Relaxed structures from a DFT study of a free-standing (101) film of 5 cation layers cut from tetragonal (P42/nmc) ZrO2; indexed on a 3.6 × 3.6 × 5.2 Å cell, with 5 H2O taken up on each face per 45 Å² cell

They can include metastable forms, forms that only their symmetry keeps from distorting, and reference structures, such as a clean host or a free molecule. Many lattices were held, and may come from another functional. Learned potentials proposed many of the starting structures, and made any amorphous part.

A film (20 H, 50 O and 20 Zr atoms), relaxed in r2SCAN+rVV10:
90
Lattice="7.1895 0 0 3.5947 6.3247 0 0 0 35.1" pbc="T T F"
H 3.774 5.977 6.986
O 3.39 5.964 7.865
H 3.456 5.027 8.191
H 1.562 1.135 8.782
H 5.641 1.133 8.76
H 2.812 3.043 9.177
H 4.344 3.073 9.155
H 7.93 3.22 9.245
O 3.569 3.695 9.211
H 6.421 3.203 9.252
O 7.17 3.846 9.317
O 1.75 1.819 9.432
O 5.415 1.807 9.412
H 0.023 0.025 9.633
H 7.195 6.292 9.62
O 3.586 0.023 10.579
O 7.191 0.004 10.6
O 5.369 3.615 11.261
O 8.977 3.613 11.274
Zr 1.777 1.404 11.531
Zr 5.38 1.404 11.499
Zr 3.577 4.451 11.67
Zr 7.17 4.465 11.655
O 3.586 2.111 12.191
O 7.169 2.118 12.196
O 5.402 5.878 12.478
O 8.971 5.887 12.471
O 3.584 4.361 13.683
O 7.183 4.357 13.687
O 1.784 1.657 14.01
O 5.379 1.65 14.034
Zr 8.975 5.694 14.544
Zr 3.581 2.476 14.608
Zr 7.174 2.48 14.605
Zr 5.384 5.687 14.551
O 3.581 0.191 15.16
O 7.181 0.186 15.158
O 5.379 3.819 15.476
O 8.983 3.82 15.474
O 3.586 2.337 16.658
O 7.181 2.338 16.656
O 5.382 5.955 16.966
O 8.976 5.957 16.963
Zr 5.381 3.657 17.533
Zr 8.977 3.657 17.527
Zr 3.584 0.464 17.57
Zr 7.179 0.465 17.57
O 3.584 4.489 18.137
O 7.181 4.491 18.134
O 1.788 1.785 18.442
O 5.384 1.783 18.444
O 3.584 0.302 19.626
O 7.186 0.302 19.624
O 5.387 3.936 19.94
O 8.976 3.93 19.94
Zr 1.789 1.645 20.492
Zr 5.383 1.64 20.496
Zr 7.183 4.758 20.548
Zr 3.584 4.753 20.553
O 3.587 2.471 21.067
O 7.18 2.464 21.089
O 5.385 6.084 21.416
O 8.984 6.088 21.412
O 3.582 4.559 22.627
O 7.202 4.568 22.621
O 1.794 2.01 22.906
O 5.378 2.003 22.902
Zr 5.382 5.995 23.43
Zr 8.976 5.98 23.445
Zr 3.59 2.717 23.598
Zr 7.175 2.717 23.567
O 3.578 0.506 23.836
O 7.187 0.508 23.824
O 5.397 4.117 24.498
O 8.983 4.098 24.52
H 5.42 4.095 25.465
H 8.996 4.152 25.48
O 3.624 2.313 25.685
O 7.148 2.303 25.666
O 5.379 0.276 25.78
H 4.63 0.919 25.846
O 1.778 0.427 25.887
H 6.14 0.903 25.853
H 2.553 1.049 25.943
H 1.021 1.078 25.921
H 3.848 2.987 26.338
H 6.957 2.986 26.316
H 5.264 5.419 26.907
O 5.2 4.483 27.233
H 5.578 4.472 28.114

A film (20 H, 50 O and 20 Zr atoms), relaxed in r2SCAN+rVV10:
90
Lattice="7.1895 0 0 3.5947 6.3247 0 0 0 34.1" pbc="T T F"
O 5.393 5.599 7.002
H 4.636 5.021 7.197
H 6.147 5.017 7.199
H 5.384 1.18 7.743
H 1.794 1.076 7.784
H 4.334 3.104 8.246
H 6.439 3.101 8.246
H 2.822 3.188 8.17
H 7.951 3.184 8.171
O 3.604 3.786 8.271
O 7.169 3.783 8.272
O 1.793 1.812 8.419
O 5.386 1.855 8.426
H 0.076 0.017 8.619
H 3.505 0.017 8.619
O 3.613 0.025 9.575
O 7.161 0.026 9.575
O 5.386 3.623 10.269
O 8.981 3.626 10.262
Zr 1.791 1.423 10.491
Zr 5.386 1.412 10.526
Zr 3.588 4.469 10.649
Zr 7.183 4.468 10.649
O 3.585 2.126 11.186
O 7.187 2.126 11.186
O 5.386 5.898 11.456
O 8.982 5.89 11.465
O 3.59 4.371 12.673
O 7.183 4.371 12.672
O 1.792 1.659 13.023
O 5.387 1.666 12.996
Zr 5.387 5.703 13.531
Zr 8.982 5.697 13.541
Zr 3.589 2.489 13.592
Zr 7.184 2.489 13.591
O 3.592 0.198 14.145
O 7.181 0.198 14.147
O 5.387 3.828 14.459
O 8.981 3.827 14.459
O 3.591 2.346 15.642
O 7.183 2.347 15.642
O 5.387 5.963 15.947
O 8.981 5.962 15.948
Zr 5.387 3.663 16.513
Zr 8.982 3.664 16.514
Zr 3.589 0.472 16.555
Zr 7.185 0.472 16.552
O 3.589 4.499 17.118
O 7.185 4.497 17.12
O 1.792 1.79 17.425
O 5.387 1.789 17.427
O 3.584 0.308 18.608
O 7.188 0.308 18.608
O 5.386 3.939 18.922
O 8.985 3.934 18.92
Zr 1.795 1.648 19.475
Zr 5.39 1.644 19.478
Zr 3.588 4.762 19.529
Zr 7.187 4.758 19.534
O 3.592 2.469 20.069
O 7.187 2.475 20.051
O 5.388 6.086 20.397
O 8.978 6.091 20.393
O 3.571 4.569 21.602
O 7.191 4.563 21.608
O 1.792 2.012 21.886
O 5.395 2.005 21.882
Zr 5.394 5.996 22.411
Zr 8.99 5.981 22.425
Zr 3.6 2.72 22.55
Zr 7.185 2.719 22.574
O 3.589 0.51 22.806
O 7.197 0.508 22.813
O 5.374 4.117 23.479
O 8.982 4.099 23.5
H 5.362 4.094 24.447
H 8.964 4.156 24.46
O 3.626 2.302 24.648
O 7.154 2.313 24.661
O 5.399 0.277 24.762
H 4.637 0.902 24.836
H 6.147 0.922 24.825
O 1.809 0.424 24.862
H 1.032 1.045 24.92
H 2.564 1.078 24.895
H 3.803 2.986 25.3
H 6.933 2.988 25.314
H 5.551 5.419 25.886
O 5.637 4.485 26.213
H 5.268 4.467 27.098

A film (20 H, 50 O and 20 Zr atoms), relaxed in r2SCAN+rVV10:
90
Lattice="7.1895 0 0 3.5947 6.3247 0 0 0 34.1" pbc="T T F"
O 9.19 5.607 6.982
H 8.42 5.068 7.235
H 5.422 0.16 7.396
H 3.153 4.541 7.697
H 1.859 1.146 7.813
H 6.402 3.589 8.035
H 4.753 2.251 8.191
H 7.867 3.013 8.207
H 2.92 3.11 8.24
O 3.597 3.842 8.241
O 7.305 3.846 8.261
O 1.794 1.881 8.428
O 5.201 1.46 8.525
H 7.02 0.134 8.676
H 3.816 0.301 8.848
O 7.2 0.066 9.619
O 6.861 6.256 9.564
O 5.433 3.616 10.247
O 9.023 3.63 10.282
Zr 1.839 1.403 10.521
Zr 5.474 1.451 10.625
Zr 3.656 4.471 10.652
Zr 7.242 4.479 10.656
O 3.621 2.125 11.189
O 7.242 2.164 11.25
O 5.286 5.892 11.513
O 8.915 5.894 11.461
O 3.553 4.36 12.683
O 7.158 4.39 12.695
O 5.409 1.676 13.005
O 1.819 1.659 13.054
Zr 8.984 5.694 13.549
Zr 3.61 2.496 13.616
Zr 7.217 2.506 13.613
Zr 5.393 5.707 13.565
O 3.607 0.205 14.174
O 7.179 0.199 14.165
O 5.369 3.828 14.483
O 8.959 3.834 14.482
O 3.58 2.355 15.666
O 7.181 2.351 15.665
O 5.389 5.971 15.969
O 8.985 5.963 15.979
Zr 5.385 3.669 16.538
Zr 8.98 3.672 16.541
Zr 3.593 0.479 16.575
Zr 7.185 0.479 16.576
O 3.59 4.503 17.146
O 7.181 4.505 17.142
O 5.382 1.796 17.449
O 1.79 1.798 17.45
O 3.586 0.316 18.632
O 7.187 0.316 18.631
O 5.388 3.947 18.949
O 8.978 3.945 18.942
Zr 1.79 1.658 19.499
Zr 5.383 1.654 19.502
Zr 3.586 4.767 19.558
Zr 7.185 4.771 19.554
O 3.586 2.484 20.075
O 7.182 2.478 20.093
O 5.385 6.097 20.421
O 8.985 6.101 20.418
O 3.583 4.574 21.633
O 7.204 4.58 21.627
O 1.793 2.023 21.912
O 5.379 2.017 21.907
Zr 5.381 6.009 22.435
Zr 8.975 5.993 22.451
Zr 3.589 2.731 22.6
Zr 7.175 2.731 22.575
O 3.578 0.52 22.839
O 7.186 0.522 22.831
O 5.398 4.13 23.503
O 8.982 4.111 23.525
H 5.418 4.108 24.471
H 8.998 4.165 24.485
O 3.624 2.327 24.688
O 7.148 2.317 24.674
O 5.377 0.29 24.784
H 4.629 0.935 24.849
O 1.779 0.441 24.89
H 6.139 0.915 24.859
H 1.022 1.091 24.926
H 2.554 1.064 24.946
H 3.847 3.001 25.341
H 6.957 3 25.324
H 5.262 5.433 25.911
O 5.194 4.497 26.238
H 5.576 4.485 27.118
